Relaxed crystal structures

SrCrSi4O10 (P4/ncc), relaxed in r2SCAN+U:
{"group": "P4/ncc", "origin": 2, "cell": {"a": 7.468, "c": 15.616}, "sites": [["Sr", "4b", 0.75, 0.25, 0], ["Cr", "4c", 0.25, 0.25, 0.0859], ["Si", "16g", 0.0088, 0.0731, 0.3493], ["O", "8f", 0.5366, 0.4634, 0.25], ["O", "16g", 0.0018, 0.2113, 0.8685], ["O", "16g", 0.0104, 0.132, 0.0858]]}

CrO (R-3m), relaxed in HSE06:
{"group": "R-3m", "cell": {"a": 2.982, "c": 17.786}, "sites": [["Cr", "3a", 0, 0, 0], ["Cr", "3b", 0, 0, 0.5], ["O", "6c", 0, 0, 0.1104]]}

SrCr4O6 (P21/m), relaxed in r2SCAN+U:
{"group": "P2_1/m", "cell": {"a": 5.087, "b": 5.967, "c": 17.713, "beta": 95.62}, "sites": [["Sr", "2e", 0.0122, 0.25, 0.1646], ["Sr", "2e", 0.4112, 0.75, 0.1655], ["Cr", "2c", 0, 0, 0.5], ["Cr", "2e", 0.502, 0.25, 0.501], ["Cr", "2b", 0.5, 0, 0], ["Cr", "2e", 0.0031, 0.25, -0.0045], ["Cr", "4f", 0.6105, 0.4989, 0.3297], ["Cr", "2e", 0.1126, 0.25, 0.3331], ["Cr", "2e", 0.1065, 0.75, 0.3284], ["O", "2e", 0.689, 0.25, 0.0559], ["O", "2e", 0.6823, 0.75, 0.0606], ["O", "4f", 0.1838, 0.4972, 0.0618], ["O", "2e", 0.7578, 0.25, 0.2727], ["O", "2e", 0.7529, 0.75, 0.2705], ["O", "4f", 0.2526, 0.4981, 0.2684], ["O", "2e", 0.4677, 0.25, 0.3891], ["O", "2e", 0.4621, 0.75, 0.387], ["O", "4f", 0.9662, 0.5015, 0.3883]]}

Sr3Cr10O16 (Pmm2), relaxed in r2SCAN+U:
{"group": "Pmm2", "cell": {"a": 5.957, "b": 23.451, "c": 5.089}, "sites": [["Sr", "1c", 0.5, 0, 0.9531], ["Sr", "1a", 0, 0, 0.3542], ["Sr", "2g", 0, 0.2478, 0.0423], ["Sr", "2h", 0.5, 0.2485, 0.6432], ["Cr", "1b", 0, 0.5, 0.6649], ["Cr", "1d", 0.5, 0.5, 0.6676], ["Cr", "2f", 0.2515, 0.5, 0.1662], ["Cr", "4i", 0.2501, 0.1241, 0.4984], ["Cr", "2g", 0, 0.1207, 0.9938], ["Cr", "2h", 0.5, 0.1274, 0.003], ["Cr", "4i", 0.2491, 0.372, 0.5004], ["Cr", "2g", 0, 0.3744, -0.0001], ["Cr", "2h", 0.5, 0.3711, 0.0037], ["O", "2h", 0.5, 0.082, 0.6683], ["O", "2g", 0, 0.0786, 0.6604], ["O", "4i", 0.2528, 0.0776, 0.1612], ["O", "2g", 0, 0.1661, 0.3284], ["O", "2h", 0.5, 0.1696, 0.3364], ["O", "4i", 0.2472, 0.1706, 0.8355], ["O", "2g", 0, 0.3291, 0.3339], ["O", "2h", 0.5, 0.3275, 0.3374], ["O", "4i", 0.2483, 0.3259, 0.8373], ["O", "2g", 0, 0.4163, 0.6638], ["O", "2h", 0.5, 0.4155, 0.6685], ["O", "4i", 0.2514, 0.416, 0.1651]]}

Sr3Cr4O7 (I4/mmm), relaxed in r2SCAN+U:
{"group": "I4/mmm", "cell": {"a": 3.81, "c": 26.948}, "sites": [["Sr", "2b", 0, 0, 0.5], ["Sr", "4e", 0, 0, 0.3641], ["Cr", "4e", 0, 0, 0.0711], ["Cr", "4e", 0, 0, 0.2237], ["O", "2a", 0, 0, 0], ["O", "8g", 0, 0.5, 0.0747], ["O", "4e", 0, 0, 0.1548]]}

Sr3Cr10O16 (P21/m), relaxed in r2SCAN+U:
{"group": "P2_1/m", "cell": {"a": 3.097, "b": 40.241, "c": 5.256, "beta": 102.69}, "sites": [["Sr", "4f", 0.7351, 0.0934, 0.3587], ["Sr", "2e", 0.6608, 0.25, 0.2472], ["Cr", "4f", 0.1429, 0.0137, 0.2827], ["Cr", "4f", 0.4709, 0.0491, 0.8451], ["Cr", "4f", 0.4759, 0.1394, 0.8529], ["Cr", "4f", 0.1989, 0.1719, 0.305], ["Cr", "4f", 0.9216, 0.2047, 0.7562], ["O", "2b", 0.5, 0, 0], ["O", "4f", 0.9018, 0.0344, 0.5953], ["O", "4f", 0.0847, 0.0561, 0.0921], ["O", "4f", 0.4087, 0.0942, 0.7245], ["O", "4f", 0.0822, 0.1308, 0.0952], ["O", "4f", 0.9039, 0.1556, 0.6155], ["O", "4f", 0.4935, 0.1885, 0.9943], ["O", "4f", 0.3152, 0.213, 0.5137], ["O", "2e", 0.9885, 0.25, 0.8834]]}

MgCrO2 (C2/m), relaxed in r2SCAN+U:
{"group": "C2/m", "cell": {"a": 5.515, "b": 2.883, "c": 5.737, "beta": 116.49}, "sites": [["Mg", "2a", 0, 0, 0], ["Cr", "2c", 0, 0, 0.5], ["O", "4i", 0.4291, 0, 0.2265]]}

Sr3Cr10O16 (P21/m), relaxed in r2SCAN+U:
{"group": "P2_1/m", "cell": {"a": 5.134, "b": 5.893, "c": 23.152, "beta": 90.41}, "sites": [["Sr", "2e", 0.0218, 0.25, 0.7516], ["Sr", "2e", 0.3814, 0.25, 0.2491], ["Sr", "2e", 0.7033, 0.25, 0.4989], ["Cr", "2a", 0, 0, 0], ["Cr", "2e", 0.331, 0.25, 0.1206], ["Cr", "2e", 0.3367, 0.25, 0.3779], ["Cr", "2e", 0.5022, 0.25, 0.9986], ["Cr", "2e", 0.6561, 0.25, 0.6288], ["Cr", "2e", 0.6641, 0.25, 0.8753], ["Cr", "4f", 0.1606, 0.0011, 0.6257], ["Cr", "4f", 0.1679, 0.501, 0.8766], ["O", "2e", 0.0063, 0.25, 0.4196], ["O", "2e", 0.3258, 0.25, 0.672], ["O", "2e", 0.3287, 0.25, 0.8315], ["O", "2e", 0.6654, 0.25, 0.3323], ["O", "2e", 0.666, 0.25, 0.1665], ["O", "2e", 0.9867, 0.25, 0.5828], ["O", "2e", 0.9975, 0.25, 0.0761], ["O", "2e", 0.9966, 0.25, 0.9212], ["O", "4f", 0.1706, 0.0026, 0.17], ["O", "4f", 0.1729, 0.0032, 0.3272], ["O", "4f", 0.4931, 0.0034, 0.5782], ["O", "4f", 0.4989, 0.5018, 0.0772]]}
